Relaxed point defects in LuAlO3 (Pnma)

Each is one defect in a periodic cell, named by the atoms that it adds and removes. Nearby atoms may have rearranged, and its site needn't be the most stable one. Unless it was free, the lattice is the bulk crystal's, which may come from another functional.

One O vacancy (Al16Lu16O47, charge -2, atomic moments summing to 1.3 μB), loosely relaxed in r2SCAN:
79
Lattice="0 0 10.1882 -5.3296 -7.3071 5.0941 5.3296 -7.3071 5.0941" pbc="T T T"
Lu -0.368 -1.842 2.615
O 1.08 -3.291 3.576
O -1.598 -3.286 4.079
O -0.15 -5.481 4.588
Al 0.009 -3.655 5.087
Al -0.005 -0.012 5.095
Lu -2.311 -5.48 5.218
Lu 3.005 -5.481 5.201
O 0.136 -1.828 5.597
O -3.733 -6.962 6.079
O 1.599 -6.954 6.102
O 1.597 -4.008 6.104
O -1.048 -6.997 6.586
O 4.258 -6.948 6.629
O -1.049 -3.965 6.588
O -2.505 -9.134 7.165
O 2.783 -9.127 7.164
Al 2.65 -7.291 7.643
Lu 0.208 -5.481 7.637
Al 2.65 -3.671 7.643
Al -2.662 -10.962 7.655
Lu -0.329 -9.13 7.731
Al -2.648 -7.286 7.655
Al -2.651 -3.673 7.657
Lu -0.331 -1.83 7.73
O 2.479 -5.481 8.134
O 1.069 -10.613 8.639
O -4.312 -7.767 8.674
O 1.064 -7.664 8.676
O 1.064 -3.297 8.677
O -1.591 -10.601 9.177
O -1.549 -7.734 9.201
O 3.712 -7.663 9.184
O -1.548 -3.229 9.2
O -0.16 -12.788 9.679
Lu -2.416 -5.481 9.802
O -0.108 -5.481 9.819
Lu 2.328 -9.153 10.112
Lu -3.022 -9.133 10.108
Al -0.002 -14.601 10.189
Al -0.001 -10.975 10.189
Al -0.011 -7.313 10.23
Al -0.011 -3.649 10.231
Lu 2.989 -5.482 10.261
O 0.168 -9.152 10.674
O 0.167 -1.809 10.675
O 1.595 -11.306 11.174
O 1.613 -6.961 11.219
O -3.725 -6.945 11.175
O 1.613 -4.001 11.221
O -1.072 -11.32 11.722
O 4.259 -6.939 11.726
O -1.01 -7.035 11.791
O -1.012 -3.927 11.79
O -2.547 -9.142 12.258
O 2.824 -9.134 12.257
Lu 0.319 -5.483 12.626
Lu 0.465 -12.79 12.707
Al -2.646 -7.278 12.697
Al 2.669 -7.308 12.748
Al -2.646 -3.683 12.697
Lu -0.368 -9.118 12.802
O -2.797 -5.481 13.239
O 2.503 -5.481 13.235
O -4.261 -7.655 13.733
O 1.02 -10.499 13.769
O 1.08 -7.669 13.762
O -1.617 -10.605 14.278
O -1.6 -7.678 14.269
O 3.739 -7.668 14.27
O -0.172 -12.787 14.808
Lu -3.003 -9.117 15.209
Lu 2.307 -9.133 15.201
Al -0.004 -10.949 15.283
Al 0.009 -7.307 15.274
O 0.135 -9.134 15.786
O 1.604 -11.324 16.27
O -1.073 -11.328 16.819
Lu 0.375 -12.789 17.719

One O vacancy (Al16Lu16O47, charge -4, atomic moments summing to 1.4 μB), loosely relaxed in r2SCAN:
79
Lattice="0 0 10.1882 -5.3296 -7.3071 5.0941 5.3296 -7.3071 5.0941" pbc="T T T"
Lu -0.389 -1.832 2.601
O 1.071 -3.301 3.566
O -1.6 -3.274 4.074
O -0.156 -5.481 4.582
Al 5.312 -7.29 5.089
Al 0.007 -3.66 5.08
Lu 3.02 -5.481 5.232
Lu -2.329 -5.48 5.284
O 0.116 -1.839 5.624
O -3.748 -7.057 5.965
O 1.601 -6.965 6.084
O 1.599 -3.997 6.086
O -1.015 -6.997 6.585
O 4.23 -6.975 6.601
O -1.017 -3.965 6.586
O -2.5 -9.125 7.178
O 2.766 -9.13 7.163
Al 2.656 -7.288 7.633
Al 2.656 -3.673 7.633
Al -2.658 -10.962 7.656
Lu -0.33 -9.124 7.746
Al -2.581 -7.242 7.655
Lu 0.209 -5.48 7.671
Al -2.588 -3.718 7.655
Lu -0.332 -1.838 7.745
O 2.481 -5.48 8.117
O 1.044 -10.608 8.6
O -4.364 -7.852 8.713
O 1.062 -7.649 8.672
O 1.063 -3.311 8.674
O -1.601 -10.595 9.169
O -1.517 -7.769 9.235
O 3.685 -7.656 9.192
O -1.517 -3.194 9.234
O -0.183 -12.788 9.639
Lu -2.396 -5.481 9.819
O -0.061 -5.48 9.884
Lu 2.315 -9.173 10.13
Lu -3.043 -9.132 10.097
Al -0.018 -10.98 10.184
Al -0.008 -7.312 10.246
Al 5.313 -7.324 10.182
Lu 3 -5.48 10.231
Al -0.009 -3.649 10.246
O 0.166 -9.135 10.669
O 0.164 -1.826 10.67
O 1.58 -11.212 11.061
O -3.726 -6.963 11.171
O 1.625 -6.967 11.227
O 1.625 -3.993 11.228
O -1.1 -11.294 11.695
O 4.249 -6.947 11.729
O -1.007 -7.035 11.812
O -1.008 -3.926 11.811
O -2.563 -9.138 12.255
O 2.829 -9.142 12.27
Lu 0.329 -5.482 12.625
Lu 0.741 -12.793 12.742
Al -2.658 -7.275 12.7
Al 2.671 -7.307 12.75
Al -2.658 -3.687 12.7
Lu -0.388 -9.13 12.787
O -2.828 -5.481 13.233
O 2.504 -5.481 13.248
O -4.286 -7.662 13.693
O 0.97 -10.413 13.809
O 1.071 -7.659 13.752
O -1.643 -10.612 14.285
O -1.601 -7.689 14.263
O 3.728 -7.674 14.262
O -0.172 -12.787 14.86
Lu -3.016 -9.096 15.226
Lu 2.287 -9.135 15.192
Al -0.015 -10.944 15.276
Al 0.007 -7.302 15.267
O 0.116 -9.122 15.813
O 1.604 -11.306 16.266
O -1.082 -11.321 16.822
Lu 0.375 -12.788 17.682

One O vacancy (Al16Lu16O47, charge -3, atomic moments summing to 0.7 μB), loosely relaxed in r2SCAN:
79
Lattice="0 0 10.1882 -5.3296 -7.3071 5.0941 5.3296 -7.3071 5.0941" pbc="T T T"
Al 2.666 -3.665 2.557
Lu -0.382 -1.85 2.597
O 1.073 -3.309 3.572
O -1.596 -3.284 4.077
O -0.159 -5.481 4.601
Al 0.007 -3.649 5.086
Al -0.011 -0.025 5.094
Lu 3.025 -5.481 5.221
Lu -2.311 -5.48 5.253
O 0.128 -1.837 5.628
O -3.728 -6.998 6.026
O 1.597 -6.951 6.101
O 1.596 -4.011 6.102
O -1.028 -7.006 6.587
O 4.24 -6.97 6.614
O -1.03 -3.956 6.587
O -2.509 -9.148 7.161
O 2.772 -9.134 7.171
Al 2.663 -7.288 7.641
Lu 0.236 -5.481 7.607
Al 2.662 -3.672 7.641
Lu -0.329 -9.137 7.749
Al -2.641 -7.319 7.664
Al -2.646 -3.642 7.665
Lu -0.33 -1.824 7.749
O 2.472 -5.48 8.127
O 1.06 -10.619 8.625
O -4.345 -7.864 8.709
O 1.066 -7.662 8.671
O 1.066 -3.299 8.672
O -1.598 -10.605 9.17
O -1.535 -7.768 9.213
O 3.698 -7.659 9.193
O -1.535 -3.194 9.212
O -0.164 -12.788 9.66
Lu -2.442 -5.481 9.781
O -0.132 -5.481 9.768
Lu 2.321 -9.16 10.106
Lu -3.031 -9.147 10.115
Al -0.008 -14.592 10.197
Al -0.008 -10.985 10.197
Al -0.02 -7.305 10.226
Lu 3.003 -5.48 10.246
Al -0.021 -3.656 10.226
O 0.174 -9.147 10.666
O 0.172 -1.814 10.667
O 1.6 -11.271 11.121
O -3.731 -6.952 11.177
O 1.605 -6.944 11.216
O 1.604 -4.016 11.217
O -1.09 -11.299 11.708
O 4.252 -6.936 11.724
O -1.004 -7.03 11.797
O -1.005 -3.932 11.796
O -2.559 -9.135 12.264
O 2.821 -9.12 12.254
Lu 0.32 -5.481 12.642
Al -2.649 -7.27 12.693
Al 2.665 -7.297 12.745
Al -2.649 -3.692 12.692
Lu 0.698 -12.791 12.777
Lu -0.383 -9.112 12.783
O 2.504 -5.481 13.243
O -2.797 -5.481 13.251
O -4.271 -7.65 13.718
O 0.987 -10.401 13.805
O 1.072 -7.651 13.758
O -1.631 -10.609 14.286
O -1.597 -7.68 14.267
O 3.731 -7.664 14.264
O -0.164 -12.788 14.821
Lu -3.01 -9.111 15.202
Lu 2.299 -9.12 15.21
Al -0.01 -10.935 15.281
Al 0.007 -7.313 15.274
O 0.128 -9.124 15.817
O 1.598 -11.317 16.271
O -1.079 -11.333 16.817
Lu 0.379 -12.788 17.701

One O vacancy (Al16Lu16O47, charge +1, atomic moments summing to 0.4 μB), loosely relaxed in r2SCAN:
79
Lattice="0 0 10.1882 -5.3296 -7.3071 5.0941 5.3296 -7.3071 5.0941" pbc="T T T"
Al -2.662 -3.655 2.558
Lu -0.33 -1.825 2.635
O 1.077 -3.295 3.566
O -1.588 -3.296 4.083
O -0.145 -5.48 4.624
Al -0.002 -7.308 5.095
Al 5.322 -7.31 5.102
Al -0.002 -3.652 5.095
Lu -2.331 -5.481 5.16
Lu 2.993 -5.481 5.175
O 0.153 -1.824 5.57
O 1.585 -6.95 6.116
O 1.584 -4.011 6.117
O -3.733 -6.909 6.164
O -1.108 -6.929 6.644
O 4.253 -6.946 6.625
O -1.108 -4.033 6.643
O -2.504 -9.172 7.124
O 2.811 -9.133 7.181
Al -2.672 -7.432 7.606
Al 2.666 -7.298 7.642
Lu 0.343 -5.482 7.558
Al 2.667 -3.663 7.642
Lu -0.317 -9.159 7.714
Lu -0.318 -1.802 7.713
O 2.517 -5.481 8.124
O 1.084 -10.607 8.686
O 1.067 -7.67 8.657
O -4.232 -7.63 8.654
O 1.068 -3.292 8.658
O -1.587 -10.598 9.165
O 3.752 -7.657 9.166
O -1.622 -7.639 9.151
O -1.621 -3.324 9.15
O -0.145 -12.788 9.724
O -0.184 -5.481 9.684
Lu -2.992 -9.14 10.131
Lu 2.33 -9.105 10.078
Al -0.008 -10.959 10.196
Al -5.321 -7.298 10.194
Al -0.003 -7.299 10.182
Al -0.003 -3.663 10.182
Lu -2.343 -5.481 10.29
Lu 3.012 -5.482 10.266
O 0.144 -9.133 10.673
O 0.144 -1.828 10.673
O -3.738 -6.955 11.219
O 1.586 -6.931 11.197
O 1.585 -4.03 11.198
O 1.596 -11.361 11.259
O -1.077 -11.323 11.718
O -1.087 -6.943 11.704
O 4.265 -6.934 11.718
O -1.088 -4.018 11.702
O 2.825 -9.097 12.218
O -2.519 -9.136 12.276
Lu 0.32 -12.789 12.651
Al 2.658 -10.837 12.699
Al -2.662 -7.306 12.746
Al 2.664 -7.297 12.73
Lu 0.327 -5.481 12.651
Al 2.664 -3.665 12.731
Lu -0.329 -9.134 12.822
O -2.803 -5.481 13.206
O 2.514 -5.481 13.218
O 1.098 -10.638 13.747
O -4.246 -7.662 13.779
O 1.077 -7.666 13.753
O -1.577 -10.612 14.259
O -1.59 -7.666 14.273
O 3.742 -7.671 14.259
O -0.121 -12.787 14.798
Lu -3 -9.165 15.172
Lu 2.338 -9.129 15.224
Al 0.009 -10.97 15.288
O 0.153 -9.136 15.758
O 1.592 -11.313 16.314
O -1.066 -11.333 16.811
Lu 0.336 -12.787 17.765

One O vacancy (Al16Lu16O47), loosely relaxed in r2SCAN:
79
Lattice="0 0 10.1882 -5.3296 -7.3071 5.0941 5.3296 -7.3071 5.0941" pbc="T T T"
Lu -0.337 -1.826 2.623
O 1.074 -3.287 3.564
O -1.593 -3.291 4.079
O -0.148 -5.477 4.606
Al -0.003 -7.303 5.091
Al 0.004 -3.649 5.09
Lu -2.328 -5.479 5.169
Lu 3.001 -5.485 5.172
O 0.151 -1.823 5.577
O -3.735 -6.945 6.11
O 1.587 -6.943 6.111
O 1.594 -4.011 6.11
O 4.249 -6.952 6.614
O -1.081 -6.94 6.621
O -1.07 -4.013 6.618
O -2.516 -9.134 7.158
O 2.808 -9.134 7.162
Al 2.666 -10.957 7.644
Al -2.668 -7.309 7.641
Al 2.662 -7.308 7.639
Lu 0.336 -5.483 7.56
Al -2.66 -3.651 7.637
Al 2.662 -3.654 7.64
Lu -0.337 -9.13 7.72
Lu -0.338 -1.821 7.722
O -2.824 -5.47 8.124
O 2.519 -5.48 8.123
O 1.073 -10.602 8.661
O -4.259 -7.666 8.658
O 1.071 -7.666 8.661
O 1.07 -3.294 8.651
O -1.59 -10.601 9.168
O -1.593 -7.666 9.167
O 3.74 -7.667 9.167
O -1.594 -3.292 9.17
O -0.147 -12.786 9.703
O -0.149 -5.477 9.703
Lu -2.996 -9.127 10.108
Lu 2.322 -9.128 10.105
Al -0.002 -10.959 10.189
Al -0.004 -7.306 10.191
Al 0.004 -3.653 10.188
Lu -2.329 -5.475 10.265
Lu 3.008 -5.48 10.269
O 0.145 -9.133 10.675
O 0.147 -1.826 10.668
O 1.587 -11.314 11.213
O -3.736 -6.945 11.203
O 1.591 -6.943 11.207
O 1.592 -4.017 11.205
O -1.075 -11.318 11.717
O -1.072 -6.936 11.713
O 4.254 -6.95 11.715
O -1.075 -4.005 11.716
O -2.505 -9.137 12.255
O 2.801 -9.134 12.254
Lu 0.328 -12.788 12.653
Al -2.654 -7.308 12.729
Al 2.662 -7.306 12.737
Lu 0.33 -5.476 12.652
Al 2.663 -3.653 12.733
Lu -0.31 -9.174 12.834
O -2.812 -5.478 13.212
O 2.513 -5.481 13.218
O -4.25 -7.671 13.749
O 1.074 -7.677 13.754
O -1.597 -10.601 14.267
O -1.588 -7.675 14.259
O 3.742 -7.666 14.259
O -0.141 -12.783 14.799
Lu -3.003 -9.129 15.205
Lu 2.326 -9.133 15.194
Al 0.001 -14.612 15.283
Al 0.006 -10.954 15.273
Al -5.326 -7.306 15.277
O 0.14 -9.124 15.764
O 1.592 -11.313 16.297
O -1.072 -11.32 16.812
Lu 0.336 -12.792 17.746

One O vacancy (Al16Lu16O47, charge -1, atomic moments summing to 0.7 μB), loosely relaxed in r2SCAN:
79
Lattice="0 0 10.1882 -5.3296 -7.3071 5.0941 5.3296 -7.3071 5.0941" pbc="T T T"
Al -2.659 -3.653 2.552
Lu -0.337 -1.82 2.613
O 1.072 -3.284 3.562
O -1.576 -3.286 4.066
O -0.136 -5.473 4.617
Al -0.012 -7.308 5.111
Al -0.003 -3.643 5.092
Lu -2.315 -5.502 5.171
Lu 2.994 -5.484 5.169
O 0.151 -1.822 5.59
O -3.751 -6.949 6.106
O 1.582 -6.922 6.126
O 1.586 -4.002 6.112
O 4.235 -6.955 6.599
O -1.093 -6.908 6.644
O -1.078 -3.995 6.625
O -2.527 -9.128 7.152
O 2.805 -9.132 7.194
Al -2.681 -7.307 7.638
Al 2.661 -7.299 7.641
Lu 0.333 -5.463 7.559
Lu -0.373 -1.835 7.729
Lu -0.352 -9.116 7.775
O -2.834 -5.481 8.117
O 2.523 -5.471 8.13
O 1.063 -10.608 8.63
O 1.07 -3.293 8.646
O -4.254 -7.679 8.667
O 1.074 -7.652 8.671
O -1.601 -10.598 9.159
O -1.602 -7.664 9.176
O 3.747 -7.656 9.168
O -1.617 -3.29 9.166
O -0.163 -12.801 9.667
O -0.157 -5.47 9.692
Lu -2.991 -9.135 10.134
Lu 2.318 -9.143 10.083
Al 0.001 -10.979 10.163
Al -5.321 -7.309 10.189
Al -0.004 -7.303 10.207
Al -0.004 -3.651 10.183
Lu -2.334 -5.468 10.257
Lu 3.03 -5.471 10.273
O 0.15 -9.143 10.649
O 0.15 -1.828 10.656
O 1.628 -11.33 11.083
O -3.723 -6.959 11.206
O 1.584 -6.928 11.21
O 1.594 -4.011 11.196
O -1.107 -11.359 11.661
O 4.253 -6.953 11.711
O -1.081 -6.904 11.696
O -1.068 -3.998 11.714
O 2.759 -9.131 12.242
O -2.453 -9.143 12.266
Lu 0.327 -12.763 12.659
Al -2.654 -10.955 12.724
Al 2.583 -10.959 12.723
Al -2.611 -7.328 12.736
Al 2.65 -7.303 12.736
Lu 0.325 -5.477 12.657
Lu -0.169 -9.324 12.864
O -2.798 -5.484 13.218
O 2.507 -5.477 13.211
O -4.248 -7.684 13.741
O 1.072 -7.662 13.771
O 3.738 -7.676 14.238
O -1.58 -10.616 14.265
O -1.597 -7.647 14.3
O -0.116 -12.779 14.816
Lu -2.99 -9.127 15.19
Lu 2.293 -9.126 15.217
Al 0.048 -10.912 15.289
Al 5.324 -7.308 15.266
O 0.108 -9.078 15.882
O 1.605 -11.327 16.323
O -1.076 -11.329 16.809
Lu 0.355 -12.798 17.727
Al -2.667 -10.956 17.822
